Relaxed structures from a DFT study of the reaction O-InMe2* + H → O-InMe(CH2)* + H2 (hydrogen abstraction by a radical; following O-H* + InMe3 → O-InMe2* + CH4; the grafted In is bonded to one O and one OH of the surface) on α-cristobalite SiO2(101) with 4.9 single silanols per nm²

They can include metastable forms, forms that only their symmetry keeps from distorting, and reference structures, such as a clean host or a free molecule. Many lattices were held, and may come from another functional. Learned potentials proposed many of the starting structures, and made any amorphous part.

A slab (2 C, 21 H, 1 In, 64 O and 32 Si atoms), relaxed in r2SCAN+rVV10 with the first 40 atoms held:
120
Lattice="12.8567 0 0 -2.0524 12.6918 0 0 0 25" pbc="T T F"
H 7.08 2.814 6
H 3.353 5.987 6
H -0.375 9.16 6
H 8.755 12.333 6
H 1.73 0.184 6.474
H 10.859 3.357 6.474
H 7.132 6.53 6.474
H 3.405 9.703 6.474
O 5.86 1.102 7.332
O 2.133 4.275 7.332
O 11.262 7.448 7.332
O 7.535 10.621 7.332
Si 6.589 2.542 7.355
Si 2.862 5.715 7.355
Si -0.866 8.888 7.355
Si 8.264 12.061 7.355
Si 2.254 0.295 7.843
O 9.267 0.518 7.774
Si 11.383 3.467 7.843
O 5.539 3.691 7.774
Si 7.656 6.64 7.843
O 1.812 6.864 7.774
Si 3.929 9.813 7.843
O 10.941 10.037 7.774
O 0 2.816 7.898
O 9.129 5.989 7.898
O 5.402 9.162 7.898
O 1.675 12.335 7.898
Si 5.232 0.017 8.345
O 2.383 1.84 8.29
Si 1.505 3.19 8.345
O 11.512 5.013 8.29
Si 10.634 6.363 8.345
O 7.785 8.186 8.29
Si 6.907 9.536 8.345
O 4.058 11.358 8.29
O 7.806 2.577 8.414
O 4.078 5.75 8.414
O 0.351 8.923 8.414
O 9.481 12.096 8.414
Si 9.105 1.72 8.853
O 10.408 2.675 8.867
Si 5.377 4.892 8.859
O 6.682 5.845 8.867
Si 1.651 8.069 8.861
O 2.959 9.017 8.864
Si 10.778 11.238 8.853
O -0.775 12.193 8.865
O 5.277 0.641 9.83
O 1.516 3.832 9.823
O 10.646 6.996 9.829
O 6.951 10.176 9.82
O 10.55 10.666 10.346
O 8.909 1.15 10.355
O 5.172 4.338 10.367
O 1.456 7.551 10.382
Si 4.554 0.381 11.247
O 0.027 2.182 11.232
O 9.165 5.338 11.239
O 5.467 8.489 11.198
Si 6.246 9.91 11.235
O 1.703 11.672 11.194
Si 0.832 3.591 11.259
Si 9.957 6.754 11.262
O 3.562 1.623 11.532
O 5.212 11.117 11.531
O -0.17 4.816 11.589
O 8.938 7.966 11.586
Si 9.357 1.357 11.898
Si 5.604 4.53 11.919
Si 1.884 7.783 11.933
Si 11.029 10.875 11.881
O -0.365 10.259 12.106
O 10.829 0.768 12.173
O 7.086 3.95 12.179
O 3.361 7.181 12.196
O 9.442 2.92 12.294
O 5.691 6.093 12.327
O -1.716 12.444 12.257
O 5.707 0.382 12.401
Si 12.383 1.141 12.38
O 1.991 3.59 12.387
Si 8.638 4.316 12.393
O 11.105 6.774 12.402
Si 4.92 7.509 12.381
O 1.985 9.33 12.374
O 7.378 9.949 12.39
Si 1.155 10.737 12.433
Si 3.299 2.692 12.721
Si -0.414 5.927 12.746
Si 8.707 9.087 12.736
Si 4.992 12.224 12.686
O 8.299 0.536 12.821
O 4.562 3.704 12.847
O 0.835 6.947 12.848
O 9.967 10.093 12.83
O -0.217 1.833 13.836
O 8.888 5.019 13.845
O 5.218 8.278 13.8
O 1.348 11.554 13.786
H 3.135 0.912 14.051
H 0.701 1.791 14.148
O 2.938 1.868 14.077
H 6.133 8.202 14.117
O 8.343 8.353 14.147
H 5.019 10.446 14.055
O 4.732 11.377 14.09
H 9.801 4.983 14.168
O -0.753 5.181 14.155
H -0.401 4.291 14.282
H 8.702 7.468 14.291
H 2.4 8.669 15.057
H 5.417 1.262 15.393
In 2.702 11.334 15.402
C 2.758 9.256 15.904
H 3.773 8.939 16.149
C 5.015 0.618 16.179
H 4.068 1.041 16.514
H 2.115 9.067 16.765
H 5.714 0.598 17.016

A slab (2 C, 21 H, 1 In, 64 O and 32 Si atoms), relaxed in r2SCAN+rVV10 with the first 40 atoms held:
120
Lattice="12.8567 0 0 -2.0524 12.6918 0 0 0 25" pbc="T T F"
H 7.08 2.814 6
H 3.353 5.987 6
H -0.375 9.16 6
H 8.755 12.333 6
H 1.73 0.184 6.474
H 10.859 3.357 6.474
H 7.132 6.53 6.474
H 3.405 9.703 6.474
O 5.86 1.102 7.332
O 2.133 4.275 7.332
O 11.262 7.448 7.332
O 7.535 10.621 7.332
Si 6.589 2.542 7.355
Si 2.862 5.715 7.355
Si -0.866 8.888 7.355
Si 8.264 12.061 7.355
Si 2.254 0.295 7.843
O 9.267 0.518 7.774
Si 11.383 3.467 7.843
O 5.539 3.691 7.774
Si 7.656 6.64 7.843
O 1.812 6.864 7.774
Si 3.929 9.813 7.843
O 10.941 10.037 7.774
O 0 2.816 7.898
O 9.129 5.989 7.898
O 5.402 9.162 7.898
O 1.675 12.335 7.898
Si 5.232 0.017 8.345
O 2.383 1.84 8.29
Si 1.505 3.19 8.345
O 11.512 5.013 8.29
Si 10.634 6.363 8.345
O 7.785 8.186 8.29
Si 6.907 9.536 8.345
O 4.058 11.358 8.29
O 7.806 2.577 8.414
O 4.078 5.75 8.414
O 0.351 8.923 8.414
O 9.481 12.096 8.414
Si 5.378 4.891 8.849
Si 9.102 1.717 8.863
O 10.407 2.673 8.865
O 6.679 5.85 8.867
Si 1.655 8.066 8.856
O 2.954 9.024 8.864
Si 10.782 11.239 8.856
O -0.775 12.196 8.865
O 5.238 0.7 9.797
O 1.509 3.831 9.827
O 10.666 7.001 9.822
O 6.905 10.183 9.822
O 5.179 4.307 10.343
O 8.898 1.16 10.368
O 1.506 7.495 10.366
O 10.602 10.673 10.362
Si 4.543 0.487 11.229
O -0.023 2.23 11.25
O 9.136 5.383 11.231
Si 9.945 6.788 11.242
O 1.688 11.765 11.203
Si 0.803 3.625 11.259
O 5.374 8.614 11.273
Si 6.198 10.02 11.259
O 3.516 1.703 11.527
O 8.942 8.027 11.508
O -0.184 4.87 11.562
O 5.216 11.254 11.557
Si 9.31 1.38 11.924
Si 5.609 4.559 11.881
Si 1.896 7.772 11.917
Si 11.028 10.921 11.91
O 10.788 0.793 12.201
O 7.078 3.981 12.19
O 5.717 6.144 12.19
O 1.999 9.347 12.234
O -0.351 10.363 12.226
O 5.697 0.543 12.346
O 9.437 2.959 12.273
O 3.361 7.199 12.312
O -1.754 12.494 12.263
Si 12.335 1.185 12.396
O 1.946 3.636 12.407
Si 8.632 4.348 12.385
O 11.079 6.813 12.399
Si 4.93 7.53 12.388
O 7.371 9.991 12.38
Si 1.208 10.749 12.381
Si 3.285 2.776 12.72
Si -0.436 5.966 12.731
Si 8.695 9.116 12.684
O 4.534 3.805 12.825
O 0.811 6.994 12.833
O 9.963 10.108 12.83
Si 4.912 12.302 12.786
O 8.257 0.609 12.875
O 8.892 5.064 13.833
O 1.54 11.456 13.81
O -0.256 1.872 13.853
O 5.379 8.135 13.868
H 6.35 8.083 14.01
O 8.312 8.292 14.05
H 2.5 11.489 14.019
O 2.968 2.002 14.117
O -0.769 5.214 14.137
O 4.467 11.532 14.099
H 3.325 1.11 14.221
H 0.658 1.82 14.17
H 9.801 5.003 14.164
H 8.708 7.417 14.164
H -0.401 4.331 14.271
H 2.527 8.609 15.005
H 7.383 10.772 15.304
In 4.834 9.932 15.424
C 2.894 9.16 15.873
H 2.194 9.969 16.087
C 6.824 10.294 16.11
H 7.335 9.38 16.409
H 2.934 8.482 16.727
H 6.787 10.977 16.962

A slab (2 C, 21 H, 1 In, 64 O and 32 Si atoms), relaxed in r2SCAN+rVV10 with the first 40 atoms held:
120
Lattice="12.8567 0 0 -2.0524 12.6918 0 0 0 25" pbc="T T F"
H 7.08 2.814 6
H 3.353 5.987 6
H -0.375 9.16 6
H 8.755 12.333 6
H 1.73 0.184 6.474
H 10.859 3.357 6.474
H 7.132 6.53 6.474
H 3.405 9.703 6.474
O 5.86 1.102 7.332
O 2.133 4.275 7.332
O 11.262 7.448 7.332
O 7.535 10.621 7.332
Si 6.589 2.542 7.355
Si 2.862 5.715 7.355
Si -0.866 8.888 7.355
Si 8.264 12.061 7.355
Si 2.254 0.295 7.843
O 9.267 0.518 7.774
Si 11.383 3.467 7.843
O 5.539 3.691 7.774
Si 7.656 6.64 7.843
O 1.812 6.864 7.774
Si 3.929 9.813 7.843
O 10.941 10.037 7.774
O 0 2.816 7.898
O 9.129 5.989 7.898
O 5.402 9.162 7.898
O 1.675 12.335 7.898
Si 5.232 0.017 8.345
O 2.383 1.84 8.29
Si 1.505 3.19 8.345
O 11.512 5.013 8.29
Si 10.634 6.363 8.345
O 7.785 8.186 8.29
Si 6.907 9.536 8.345
O 4.058 11.358 8.29
O 7.806 2.577 8.414
O 4.078 5.75 8.414
O 0.351 8.923 8.414
O 9.481 12.096 8.414
Si 1.651 8.064 8.849
Si 9.107 1.72 8.856
O 10.407 2.677 8.865
Si 5.375 4.89 8.863
O 6.68 5.846 8.864
O 2.952 9.023 8.867
Si 10.784 11.239 8.856
O -0.773 12.196 8.864
O 5.229 0.663 9.822
O 1.513 3.872 9.798
O 10.637 7.004 9.826
O 6.938 10.176 9.822
O 1.451 7.483 10.344
O 8.925 1.153 10.362
O 5.172 4.333 10.368
O 10.632 10.669 10.366
O 0.009 2.246 11.199
Si 0.815 3.658 11.229
O 5.406 8.559 11.23
Si 6.217 9.963 11.242
Si 4.523 0.503 11.261
O 9.105 5.404 11.251
Si 9.931 6.799 11.258
O 1.647 11.788 11.277
O -0.211 4.876 11.525
O 5.214 11.202 11.509
O 3.542 1.736 11.56
O 8.945 8.045 11.561
Si 9.35 1.402 11.909
Si 5.581 4.556 11.925
Si 1.88 7.733 11.884
Si 11.023 10.946 11.916
O 10.828 0.843 12.225
O 7.059 3.969 12.206
O 3.35 7.156 12.192
O 1.986 9.318 12.195
O -1.731 12.522 12.233
O 9.425 2.975 12.261
O 1.965 3.709 12.35
O 5.71 6.136 12.27
O -0.37 10.373 12.308
O 5.696 0.474 12.382
Si 12.385 1.232 12.378
Si 8.607 4.359 12.398
O 11.075 6.811 12.405
Si 4.904 7.524 12.385
O 7.35 9.987 12.399
Si 1.199 10.704 12.391
Si -0.444 5.949 12.718
Si 8.692 9.141 12.73
Si 4.966 12.289 12.686
O 8.288 0.589 12.832
Si 3.237 2.783 12.79
O 0.805 6.977 12.826
O 9.938 10.171 12.834
O 4.525 3.788 12.874
O -0.145 1.943 13.807
O 5.163 8.241 13.831
O 8.877 5.044 13.854
O 1.638 11.31 13.873
H 0.812 1.977 14.021
H 2.608 11.266 14.02
O 2.803 2.014 14.106
O -0.765 5.173 14.113
O 8.359 8.388 14.136
O 4.58 11.468 14.052
H -0.411 4.279 14.216
H 9.793 4.996 14.166
H 6.072 8.182 14.162
H 4.972 10.59 14.166
H 8.729 7.507 14.272
H -1.355 12.021 14.901
In 3.113 0.402 15.43
H 5.683 1.195 15.415
C -0.901 12.349 15.837
C 5.089 0.705 16.187
H 0.523 0.437 16.269
H -0.853 11.504 16.524
H 3.518 12.462 16.472
H 5.038 1.36 17.059

A slab (2 C, 21 H, 1 In, 64 O and 32 Si atoms), relaxed in r2SCAN+rVV10 with the first 40 atoms held:
120
Lattice="12.8567 0 0 -2.0524 12.6918 0 0 0 25" pbc="T T F"
H 7.08 2.814 6
H 3.353 5.987 6
H -0.375 9.16 6
H 8.755 12.333 6
H 1.73 0.184 6.474
H 10.859 3.357 6.474
H 7.132 6.53 6.474
H 3.405 9.703 6.474
O 5.86 1.102 7.332
O 2.133 4.275 7.332
O 11.262 7.448 7.332
O 7.535 10.621 7.332
Si 6.589 2.542 7.355
Si 2.862 5.715 7.355
Si -0.866 8.888 7.355
Si 8.264 12.061 7.355
Si 2.254 0.294 7.843
O 9.266 0.518 7.774
Si 11.383 3.467 7.843
O 5.539 3.691 7.774
Si 7.656 6.64 7.843
O 1.812 6.864 7.774
Si 3.929 9.813 7.843
O 10.942 10.037 7.774
O 0 2.816 7.898
O 9.129 5.989 7.898
O 5.402 9.162 7.898
O 1.675 12.335 7.898
Si 5.232 0.017 8.345
O 2.383 1.84 8.29
Si 1.505 3.19 8.345
O 11.512 5.013 8.29
Si 10.634 6.363 8.345
O 7.785 8.186 8.29
Si 6.907 9.536 8.345
O 4.058 11.358 8.29
O 7.806 2.577 8.414
O 4.078 5.75 8.414
O 0.351 8.923 8.414
O 9.48 12.096 8.414
Si 9.106 1.719 8.854
O 10.407 2.676 8.868
Si 5.376 4.891 8.859
O 6.681 5.845 8.867
Si 1.651 8.07 8.864
O 2.96 9.017 8.863
Si 10.777 11.238 8.852
O -0.776 12.193 8.866
O 5.284 0.648 9.826
O 1.514 3.831 9.824
O 10.643 6.995 9.829
O 6.949 10.179 9.819
O 10.545 10.66 10.341
O 8.912 1.145 10.355
O 5.171 4.333 10.366
O 1.463 7.563 10.389
Si 4.554 0.387 11.238
O 0.012 2.198 11.241
O 9.163 5.343 11.246
O 5.473 8.489 11.199
Si 6.246 9.915 11.235
O 1.702 11.678 11.174
Si 0.83 3.599 11.263
Si 9.956 6.759 11.264
O 3.56 1.629 11.518
O 5.208 11.117 11.534
O -0.158 4.834 11.592
O 8.939 7.974 11.587
Si 9.357 1.355 11.899
Si 5.603 4.524 11.918
Si 1.889 7.801 11.941
Si 11.029 10.877 11.872
O -0.364 10.26 12.093
O 10.828 0.765 12.182
O 7.086 3.947 12.178
O 3.365 7.198 12.21
O -1.713 12.449 12.232
O 9.442 2.919 12.287
O 5.689 6.089 12.32
O 5.702 0.385 12.396
Si 12.383 1.141 12.382
O 1.99 3.59 12.39
Si 8.638 4.314 12.395
O 11.105 6.782 12.404
Si 4.929 7.509 12.381
O 1.99 9.351 12.381
O 7.38 9.957 12.389
Si 1.152 10.753 12.418
Si 3.298 2.688 12.716
Si -0.409 5.945 12.748
Si 8.709 9.097 12.734
Si 4.985 12.227 12.687
O 8.295 0.537 12.82
O 4.561 3.699 12.847
O 9.971 10.1 12.829
O 0.836 6.97 12.853
O -0.206 1.809 13.845
O 5.243 8.269 13.801
O 1.331 11.593 13.76
O 8.888 5.007 13.85
H 3.123 0.889 14.018
H 0.717 1.771 14.143
O 2.939 1.85 14.063
H 6.162 8.197 14.109
O 8.341 8.368 14.148
H 5.026 10.46 14.066
O 4.718 11.384 14.092
H 9.8 4.968 14.174
O -0.751 5.204 14.16
H -0.353 4.34 14.319
H 8.727 7.5 14.315
H 3.386 8.713 15.304
H 5.419 1.238 15.381
In 2.659 11.33 15.395
H 1.625 8.853 15.465
C 2.583 9.236 15.824
C 5.019 0.603 16.175
H 4.084 1.041 16.524
H 2.667 9.045 16.894
H 5.732 0.572 17

A slab (2 C, 22 H, 1 In, 64 O and 32 Si atoms, net moment 1 μB), relaxed in r2SCAN+rVV10 with the first 40 atoms held:
121
Lattice="12.8567 0 0 -2.0524 12.6918 0 0 0 25" pbc="T T F"
H 7.08 2.814 6
H 3.353 5.987 6
H -0.375 9.16 6
H 8.755 12.333 6
H 1.73 0.184 6.474
H 10.859 3.357 6.474
H 7.132 6.53 6.474
H 3.405 9.703 6.474
O 5.86 1.102 7.332
O 2.133 4.275 7.332
O 11.262 7.448 7.332
O 7.535 10.621 7.332
Si 6.589 2.542 7.355
Si 2.862 5.715 7.355
Si -0.866 8.888 7.355
Si 8.264 12.061 7.355
Si 2.254 0.294 7.843
O 9.266 0.518 7.774
Si 11.383 3.467 7.843
O 5.539 3.691 7.774
Si 7.656 6.64 7.843
O 1.812 6.864 7.774
Si 3.929 9.813 7.843
O 10.942 10.037 7.774
O 0 2.816 7.898
O 9.129 5.989 7.898
O 5.402 9.162 7.898
O 1.675 12.335 7.898
Si 5.232 0.017 8.345
O 2.383 1.84 8.29
Si 1.505 3.19 8.345
O 11.512 5.013 8.29
Si 10.634 6.363 8.345
O 7.785 8.186 8.29
Si 6.907 9.536 8.345
O 4.058 11.358 8.29
O 7.806 2.577 8.414
O 4.078 5.75 8.414
O 0.351 8.923 8.414
O 9.48 12.096 8.414
Si 9.106 1.719 8.854
O 10.408 2.675 8.867
Si 5.377 4.892 8.86
O 6.682 5.846 8.867
Si 1.651 8.07 8.862
O 2.959 9.017 8.864
Si 10.778 11.237 8.853
O -0.776 12.193 8.865
O 5.279 0.642 9.829
O 1.515 3.833 9.823
O 10.645 6.997 9.828
O 6.948 10.177 9.82
O 10.549 10.662 10.344
O 8.912 1.148 10.356
O 5.173 4.338 10.368
O 1.457 7.552 10.382
Si 4.554 0.385 11.245
O 0.021 2.19 11.235
O 9.161 5.343 11.24
O 5.467 8.491 11.201
Si 6.246 9.913 11.237
O 1.7 11.677 11.193
Si 0.83 3.596 11.26
Si 9.955 6.759 11.261
O 3.562 1.628 11.526
O 5.211 11.119 11.535
O -0.166 4.824 11.59
O 8.938 7.973 11.584
Si 9.358 1.359 11.899
Si 5.604 4.53 11.921
Si 1.885 7.788 11.932
Si 11.029 10.875 11.878
O -0.364 10.258 12.103
O 10.829 0.77 12.18
O 7.086 3.952 12.183
O 3.361 7.184 12.199
O -1.714 12.447 12.242
O 9.442 2.923 12.288
O 5.69 6.095 12.326
O 5.705 0.385 12.401
Si 12.385 1.141 12.381
O 1.99 3.592 12.387
Si 8.638 4.319 12.393
O 11.103 6.779 12.401
Si 4.921 7.51 12.383
O 1.989 9.337 12.369
O 7.378 9.952 12.392
Si 1.154 10.74 12.43
Si 3.298 2.693 12.718
Si -0.414 5.936 12.746
Si 8.708 9.092 12.736
Si 4.99 12.228 12.688
O 8.298 0.541 12.821
O 4.561 3.705 12.848
O 0.834 6.958 12.848
O 9.968 10.098 12.83
O -0.207 1.821 13.839
O 8.892 5.018 13.846
O 5.217 8.277 13.803
O 1.345 11.557 13.785
H 3.131 0.906 14.042
H 0.715 1.784 14.141
O 2.935 1.863 14.071
H 6.131 8.2 14.122
O 8.346 8.357 14.147
H 5.019 10.456 14.064
O 4.728 11.386 14.094
H 9.806 4.982 14.166
O -0.759 5.196 14.157
H -0.375 4.324 14.309
H 8.712 7.476 14.296
H 2.504 8.662 15.002
H 5.368 1.267 15.41
In 2.691 11.333 15.405
C 2.753 9.249 15.886
C 4.992 0.611 16.198
H 3.738 8.949 16.248
H 4.045 1.016 16.557
H 2.013 9.042 16.668
H 5.708 0.593 17.02
H 0.593 8.623 17.932

A slab (2 C, 22 H, 1 In, 64 O and 32 Si atoms, net moment 1 μB), relaxed in r2SCAN+rVV10 with the first 40 atoms held:
121
Lattice="12.8567 0 0 -2.0524 12.6918 0 0 0 25" pbc="T T F"
H 7.08 2.814 6
H 3.353 5.987 6
H -0.375 9.16 6
H 8.755 12.333 6
H 1.73 0.184 6.474
H 10.859 3.357 6.474
H 7.132 6.53 6.474
H 3.405 9.703 6.474
O 5.86 1.102 7.332
O 2.133 4.275 7.332
O 11.262 7.448 7.332
O 7.535 10.621 7.332
Si 6.589 2.542 7.355
Si 2.862 5.715 7.355
Si -0.866 8.888 7.355
Si 8.264 12.061 7.355
Si 2.254 0.294 7.843
O 9.266 0.518 7.774
Si 11.383 3.467 7.843
O 5.539 3.691 7.774
Si 7.656 6.64 7.843
O 1.812 6.864 7.774
Si 3.929 9.813 7.843
O 10.942 10.037 7.774
O 0 2.816 7.898
O 9.129 5.989 7.898
O 5.402 9.162 7.898
O 1.675 12.335 7.898
Si 5.232 0.017 8.345
O 2.383 1.84 8.29
Si 1.505 3.19 8.345
O 11.512 5.013 8.29
Si 10.634 6.363 8.345
O 7.785 8.186 8.29
Si 6.907 9.536 8.345
O 4.058 11.358 8.29
O 7.806 2.577 8.414
O 4.078 5.75 8.414
O 0.351 8.923 8.414
O 9.48 12.096 8.414
Si 9.105 1.719 8.853
O 10.408 2.675 8.867
Si 5.377 4.892 8.859
O 6.682 5.846 8.867
Si 1.651 8.069 8.861
O 2.959 9.017 8.864
Si 10.777 11.238 8.853
O -0.775 12.192 8.866
O 5.279 0.644 9.828
O 1.52 3.829 9.825
O 10.647 6.997 9.828
O 6.948 10.177 9.82
O 10.546 10.668 10.345
O 8.908 1.148 10.354
O 5.174 4.334 10.365
O 1.457 7.545 10.38
Si 4.556 0.383 11.245
O 0.025 2.185 11.234
O 9.167 5.34 11.24
O 5.468 8.49 11.2
Si 6.248 9.911 11.239
O 1.704 11.674 11.186
Si 0.836 3.59 11.262
Si 9.961 6.756 11.263
O 3.561 1.622 11.533
O 5.214 11.117 11.541
O -0.161 4.818 11.59
O 8.944 7.969 11.588
Si 9.36 1.357 11.896
Si 5.609 4.527 11.916
Si 1.89 7.779 11.929
Si 11.029 10.876 11.878
O -0.364 10.256 12.095
O 10.831 0.762 12.166
O 7.091 3.946 12.175
O 3.366 7.176 12.193
O 9.45 2.92 12.288
O 5.699 6.091 12.319
O -1.71 12.446 12.253
O 5.706 0.383 12.401
Si 12.383 1.139 12.379
O 1.993 3.584 12.393
Si 8.643 4.315 12.391
O 11.111 6.774 12.401
Si 4.925 7.505 12.381
O 1.99 9.33 12.359
O 7.382 9.948 12.392
Si 1.157 10.731 12.416
Si 3.305 2.691 12.724
Si -0.408 5.929 12.746
Si 8.712 9.089 12.739
Si 4.993 12.229 12.691
O 8.3 0.543 12.821
O 4.566 3.705 12.845
O 9.971 10.097 12.832
O 0.841 6.951 12.85
O -0.227 1.829 13.837
O 8.892 5.014 13.845
O 5.223 8.265 13.802
O 1.345 11.545 13.774
H 3.148 0.912 14.055
O 2.964 1.87 14.086
H 6.135 8.188 14.125
H 5.014 10.463 14.078
O 4.733 11.396 14.102
H 0.679 1.756 14.174
H 9.805 4.976 14.168
O -0.749 5.185 14.157
O 8.354 8.355 14.151
H -0.387 4.3 14.29
H 8.719 7.474 14.297
H 2.168 8.51 15.163
H -0.685 11.993 15.265
In 2.675 11.282 15.391
H 5.336 1.206 15.531
C 2.769 9.208 15.742
H -1.117 12.235 15.825
C 4.941 0.515 16.278
H 3.398 8.744 16.497
H 3.977 0.894 16.62
H 5.629 0.469 17.123

A slab (2 C, 20 H, 1 In, 64 O and 32 Si atoms, net moment 1 μB), relaxed in r2SCAN+rVV10 with the first 40 atoms held:
119
Lattice="12.8567 0 0 -2.0524 12.6918 0 0 0 25" pbc="T T F"
H 7.08 2.814 6
H 3.353 5.987 6
H -0.375 9.16 6
H 8.755 12.333 6
H 1.73 0.184 6.474
H 10.859 3.357 6.474
H 7.132 6.53 6.474
H 3.405 9.703 6.474
O 5.86 1.102 7.332
O 2.133 4.275 7.332
O 11.262 7.448 7.332
O 7.535 10.621 7.332
Si 6.589 2.542 7.355
Si 2.862 5.715 7.355
Si -0.866 8.888 7.355
Si 8.264 12.061 7.355
Si 2.254 0.294 7.843
O 9.266 0.518 7.774
Si 11.383 3.467 7.843
O 5.539 3.691 7.774
Si 7.656 6.64 7.843
O 1.812 6.864 7.774
Si 3.929 9.813 7.843
O 10.942 10.037 7.774
O 0 2.816 7.898
O 9.129 5.989 7.898
O 5.402 9.162 7.898
O 1.675 12.335 7.898
Si 5.232 0.017 8.345
O 2.383 1.84 8.29
Si 1.505 3.19 8.345
O 11.512 5.013 8.29
Si 10.634 6.363 8.345
O 7.785 8.186 8.29
Si 6.907 9.536 8.345
O 4.058 11.358 8.29
O 7.806 2.577 8.414
O 4.078 5.75 8.414
O 0.351 8.923 8.414
O 9.48 12.096 8.414
Si 9.106 1.72 8.853
O 10.409 2.674 8.867
Si 5.376 4.893 8.862
O 6.683 5.844 8.867
Si 1.646 8.068 8.854
O 2.96 9.01 8.868
Si 10.78 11.239 8.851
O -0.774 12.194 8.865
O 5.291 0.633 9.834
O 1.539 3.832 9.823
O 10.642 6.996 9.829
O 6.97 10.143 9.836
O 10.564 10.672 10.344
O 8.912 1.149 10.355
O 5.165 4.362 10.378
O 1.39 7.532 10.357
O 0.057 2.157 11.202
O 9.19 5.321 11.244
O 5.524 8.436 11.231
O 1.764 11.616 11.189
Si 4.592 0.338 11.255
Si 0.861 3.564 11.256
Si 9.976 6.742 11.273
Si 6.305 9.858 11.27
O 3.582 1.558 11.567
O -0.148 4.775 11.598
O 8.962 7.947 11.628
O 5.265 11.067 11.562
Si 9.382 1.349 11.892
Si 5.609 4.524 11.932
Si 1.872 7.718 11.89
Si 11.064 10.877 11.871
O 3.344 7.068 12.041
O 10.858 0.756 12.143
O -0.331 10.24 12.073
O 7.095 3.941 12.15
O 9.455 2.908 12.302
O -1.664 12.445 12.253
O 5.747 0.333 12.407
Si 12.411 1.128 12.359
O 2.016 3.539 12.388
Si 8.644 4.304 12.39
O 5.673 6.073 12.407
O 11.14 6.742 12.394
Si 4.869 7.473 12.361
O 2.013 9.257 12.357
O 7.417 9.882 12.44
Si 1.197 10.673 12.408
Si 3.326 2.651 12.734
Si 5.044 12.193 12.693
O 8.34 0.517 12.821
Si -0.398 5.883 12.754
Si 8.785 9.068 12.795
O 10.004 10.125 12.826
O 4.585 3.665 12.85
O 0.859 6.899 12.856
O -0.21 1.841 13.81
O 8.843 5.005 13.848
O 5.008 8.325 13.751
O 1.402 11.462 13.78
H 3.165 0.893 14.089
H 0.698 1.79 14.145
O 2.986 1.851 14.113
H 5.185 10.466 14.09
O 4.801 11.363 14.114
H -0.451 4.214 14.245
O -0.726 5.136 14.164
H 9.752 5.056 14.176
H 8.419 7.458 14.296
O 8.685 8.383 14.254
H 4.29 8.259 14.402
H 2.067 8.41 15.233
In 2.759 11.166 15.345
H 5.288 1.104 15.614
C 2.803 9.065 15.698
C 5.008 0.346 16.348
H 3.386 8.587 16.485
H 4.064 0.64 16.806
H 5.779 0.288 17.116

A slab (2 C, 20 H, 1 In, 64 O and 32 Si atoms, net moment 1 μB), relaxed in r2SCAN+rVV10 with the first 40 atoms held:
119
Lattice="12.8567 0 0 -2.0524 12.6918 0 0 0 25" pbc="T T F"
H 7.08 2.814 6
H 3.353 5.987 6
H -0.375 9.16 6
H 8.755 12.333 6
H 1.73 0.184 6.474
H 10.859 3.357 6.474
H 7.132 6.53 6.474
H 3.405 9.703 6.474
O 5.86 1.102 7.332
O 2.133 4.275 7.332
O 11.262 7.448 7.332
O 7.535 10.621 7.332
Si 6.589 2.542 7.355
Si 2.862 5.715 7.355
Si -0.866 8.888 7.355
Si 8.264 12.061 7.355
Si 2.254 0.294 7.843
O 9.266 0.518 7.774
Si 11.383 3.467 7.843
O 5.539 3.691 7.774
Si 7.656 6.64 7.843
O 1.812 6.864 7.774
Si 3.929 9.813 7.843
O 10.942 10.037 7.774
O 0 2.816 7.898
O 9.129 5.989 7.898
O 5.402 9.162 7.898
O 1.675 12.335 7.898
Si 5.232 0.017 8.345
O 2.383 1.84 8.29
Si 1.505 3.19 8.345
O 11.512 5.013 8.29
Si 10.634 6.363 8.345
O 7.785 8.186 8.29
Si 6.907 9.536 8.345
O 4.058 11.358 8.29
O 7.806 2.577 8.414
O 4.078 5.75 8.414
O 0.351 8.923 8.414
O 9.48 12.096 8.414
Si 9.105 1.719 8.854
O 10.408 2.674 8.867
Si 5.376 4.894 8.862
O 6.683 5.844 8.867
Si 1.646 8.068 8.853
O 2.96 9.01 8.868
Si 10.78 11.239 8.851
O -0.774 12.194 8.865
O 5.293 0.633 9.833
O 1.539 3.829 9.825
O 10.642 6.995 9.829
O 6.968 10.144 9.836
O 10.565 10.671 10.343
O 8.909 1.147 10.355
O 5.165 4.366 10.379
O 1.389 7.53 10.355
O 0.05 2.159 11.203
O 9.192 5.318 11.245
O 5.524 8.436 11.231
O 1.757 11.622 11.187
Si 4.591 0.342 11.253
Si 0.86 3.562 11.258
Si 9.975 6.74 11.273
Si 6.302 9.858 11.27
O 3.583 1.564 11.558
O -0.144 4.778 11.599
O 8.961 7.945 11.628
O 5.261 11.064 11.565
Si 9.377 1.345 11.893
Si 5.607 4.529 11.933
Si 1.871 7.72 11.887
Si 11.063 10.878 11.871
O 3.342 7.07 12.04
O 10.853 0.753 12.142
O -0.332 10.243 12.077
O 7.093 3.945 12.151
O 9.448 2.903 12.305
O 2.013 9.261 12.349
O -1.667 12.446 12.252
O 5.743 0.333 12.407
Si 12.405 1.128 12.358
O 2.012 3.531 12.393
Si 8.643 4.302 12.392
O 5.672 6.077 12.411
O 11.14 6.743 12.394
Si 4.866 7.476 12.363
O 7.416 9.881 12.439
Si 1.197 10.675 12.405
Si 3.329 2.65 12.733
Si 5.036 12.189 12.696
O 8.336 0.509 12.823
O 4.58 3.671 12.849
Si -0.397 5.886 12.755
Si 8.783 9.067 12.794
O 10.002 10.124 12.825
O 0.858 6.905 12.856
O -0.218 1.839 13.811
O 8.842 5.004 13.849
O 4.999 8.329 13.754
O 1.408 11.462 13.779
H 3.167 0.875 14.06
O 3.004 1.835 14.107
H 5.179 10.466 14.093
O 4.783 11.357 14.116
H 0.688 1.781 14.151
O -0.723 5.141 14.165
H 9.752 5.056 14.177
H -0.444 4.22 14.25
H 8.416 7.459 14.298
O 8.684 8.383 14.254
H 4.258 8.288 14.385
H 2.018 8.349 15.138
In 2.735 11.1 15.354
C 2.748 8.984 15.641
H 4.351 0.968 16.138
H 3.287 8.48 16.443
C 4.995 0.18 16.526
H 6.034 0.509 16.472
H 2.688 12.677 17.568
